Relaxed crystal structures

CaZrTeO6 (P312), relaxed in r2SCAN+rVV10:
{"group": "P312", "cell": {"a": 5.363, "c": 4.885}, "sites": [["Ca", "1a", 0, 0, 0], ["Zr", "1d", "1/3", "2/3", 0.5], ["Te", "1f", "2/3", "1/3", 0.5], ["O", "6l", 0.3787, 0.0239, 0.7194]]}

CaCTeO5 (Pbca), relaxed in r2SCAN+rVV10:
{"group": "Pbca", "cell": {"a": 6.821, "b": 11.125, "c": 10.58}, "sites": [["Ca", "8c", 0.0214, 0.1717, 0.01], ["C", "8c", 0.2355, 0.2385, 0.2436], ["Te", "8c", 0.089, 0.5159, 0.8651], ["O", "8c", 0.0237, 0.609, 0.0268], ["O", "8c", 0.1427, 0.1384, 0.2245], ["O", "8c", 0.1553, 0.5033, 0.4164], ["O", "8c", 0.2189, 0.7301, 0.8571], ["O", "8c", 0.2276, 0.695, 0.6491]]}

CaCTeO5 (Pbca), relaxed in r2SCAN:
{"group": "Pbca", "cell": {"a": 6.94, "b": 11.176, "c": 10.588}, "sites": [["Ca", "8c", 0.0189, 0.1721, 0.01], ["C", "8c", 0.2353, 0.2385, 0.2439], ["Te", "8c", 0.0922, 0.5154, 0.8665], ["O", "8c", 0.0213, 0.6086, 0.0263], ["O", "8c", 0.1426, 0.1391, 0.2252], ["O", "8c", 0.1572, 0.5031, 0.4194], ["O", "8c", 0.2199, 0.7301, 0.8574], ["O", "8c", 0.2272, 0.6961, 0.6492]]}

CaTeF6 (Fm-3m), relaxed in r2SCAN+rVV10:
{"group": "Fm-3m", "cell": {"a": 8.635}, "sites": [["Ca", "4a", 0, 0, 0], ["Te", "4b", 0.5, 0.5, 0.5], ["F", "24e", 0.2599, 0, 0]]}

CaPb2TeO6 (R-3), relaxed in r2SCAN+rVV10:
{"group": "R-3", "cell": {"a": 5.96, "c": 13.813}, "sites": [["Ca", "3a", 0, 0, 0], ["Pb", "6c", 0, 0, 0.262], ["Te", "3b", 0, 0, 0.5], ["O", "18f", 0.0434, 0.4532, 0.2497]]}

CaTeO3 (Pnma), relaxed in r2SCAN+rVV10:
{"group": "Pnma", "cell": {"a": 6.381, "b": 8.183, "c": 5.681}, "sites": [["Ca", "4b", 0, 0, 0.5], ["Te", "4c", -0.0027, 0.25, 0.9856], ["O", "4c", 0.0728, 0.25, 0.3053], ["O", "8d", 0.1688, 0.0803, 0.8641]]}
